Relaxed structures from a DFT study of rutile TiO2 with 1 Al for Ti and 1 interstitial H in 8 formula units; lowest arrangement found, (110) film clamped to the lattice of IrO2

They can include metastable forms, forms that only their symmetry keeps from distorting, and reference structures, such as a clean host or a free molecule. Many lattices were held, and may come from another functional. Learned potentials proposed many of the starting structures, and made any amorphous part.

A crystal, started in the rutile structure (1 Al, 1 H, 16 O and 7 Ti atoms), relaxed in PBEsol while clamped as a (110) film:
25
Lattice="4.5485 4.4934 -0.008 4.4995 -4.3807 -0.0048 -4.5268 -0.066 -6.3025" pbc="T T T"
O -1.427 -1.372 -6.272
O 3.021 -1.134 -6.164
H 2.407 -0.346 -6.183
O 1.451 1.197 -6.207
O -3.083 1.297 -6.23
Ti 2.304 2.17 -4.876
Al 2.236 -2.214 -4.717
O -0.882 0.891 -4.738
O 0.893 3.531 -4.725
O 0.847 -0.96 -4.608
O 3.699 0.97 -4.594
Ti -0.029 -0.054 -3.326
Ti 4.615 0.013 -3.275
O 3.156 -1.326 -3.159
O 1.44 -3.144 -3.135
O 1.361 1.339 -3.126
O 3.094 3.179 -3.075
Ti 2.354 -2.212 -1.753
Ti 2.176 2.236 -1.752
O 3.681 -3.502 -1.477
O 0.906 -0.928 -1.533
O 5.333 -0.822 -1.52
O 3.643 0.995 -1.503
Ti 0.229 0.026 -0.119
Ti 4.381 0.125 -0.09

A crystal, started in the rutile structure (1 Al, 1 H, 16 O and 7 Ti atoms), relaxed in r2SCAN+rVV10 while clamped as a (110) film:
25
Lattice="4.5331 4.4909 0.0001 4.5003 -4.3863 -0.0043 -4.5182 -0.0599 -6.3193" pbc="T T T"
O -1.419 -1.361 -6.286
O 3.028 -1.158 -6.174
H 2.422 -0.388 -6.193
O 1.437 1.233 -6.24
O -3.076 1.304 -6.238
Ti 2.295 2.179 -4.875
Al 2.236 -2.222 -4.711
O -0.88 0.895 -4.743
O 0.886 3.539 -4.723
O 0.86 -0.948 -4.636
O 3.686 0.96 -4.627
Ti -0.01 -0.065 -3.323
Ti 4.581 0.012 -3.268
O 1.434 -3.135 -3.153
O 3.145 -1.329 -3.162
O 1.364 1.342 -3.131
O 3.095 3.17 -3.089
Ti 2.336 -2.231 -1.741
Ti 2.171 2.24 -1.744
O 3.674 -3.507 -1.48
O 0.901 -0.916 -1.541
O 5.34 -0.822 -1.524
O 3.638 0.985 -1.512
Ti 0.228 0.032 -0.104
Ti 4.373 0.132 -0.07

A crystal, started in the rutile structure (1 Al, 1 H, 16 O and 7 Ti atoms), relaxed in LDA while clamped as a (110) film:
25
Lattice="4.487 4.4429 -0.0035 4.4876 -4.3401 -0.0043 -4.4883 -0.0586 -6.2752" pbc="T T T"
O -1.412 -1.352 -6.252
H 2.378 -0.306 -6.158
O 1.456 1.171 -6.183
O -3.054 1.29 -6.21
O 2.993 -1.105 -6.137
Ti 2.294 2.153 -4.827
Al 2.23 -2.184 -4.69
O -0.876 0.893 -4.721
O 0.861 3.487 -4.71
O 0.835 -0.952 -4.593
O 3.676 0.962 -4.575
Ti -0.032 -0.055 -3.304
Ti 4.582 0.002 -3.246
O 1.454 -3.117 -3.122
O 3.133 -1.31 -3.144
O 1.347 1.319 -3.115
O 3.038 3.143 -3.068
Ti 2.354 -2.198 -1.726
Ti 2.134 2.201 -1.721
O 3.681 -3.472 -1.477
O 0.895 -0.93 -1.533
O 5.288 -0.822 -1.514
O 3.618 0.99 -1.501
Ti 0.226 0.002 -0.113
Ti 4.346 0.134 -0.078
